Relaxed structures from a DFT study of gaseous Ba(OH)2; name: dihydroxobarium

They can include metastable forms and fragments. An ion may have rearranged or come apart. Learned potentials proposed many of the starting structures.

The neutral form of Ba(OH)2 (1 Ba, 2 H and 2 O atoms, singlet), relaxed in ωB97X-D3(BJ):
5
pbc="F F F"
Ba 0.858 0.527 0.233
O 0.487 0.147 -1.976
H 0.175 -0.104 -2.845
O -0.433 -0.111 1.992
H -1.088 -0.458 2.596

The cation of Ba(OH)2 (1 Ba, 2 H and 2 O atoms, charge +1, doublet), relaxed in ωB97X-D3(BJ):
5
pbc="F F F"
Ba 1.614 1.187 0.125
O 0.098 -0.063 -1.098
H -0.641 -0.632 -1.337
O -0.144 0.029 1.098
H -0.926 -0.521 1.212

The anion of Ba(OH)2 (1 Ba, 2 H and 2 O atoms, charge -1, doublet), relaxed in ωB97X-D3(BJ):
5
pbc="F F F"
Ba 1.001 0.57 0.281
O 0.453 0.127 -1.925
H 0.154 -0.095 -2.805
O -0.477 -0.14 1.916
H -1.132 -0.462 2.533
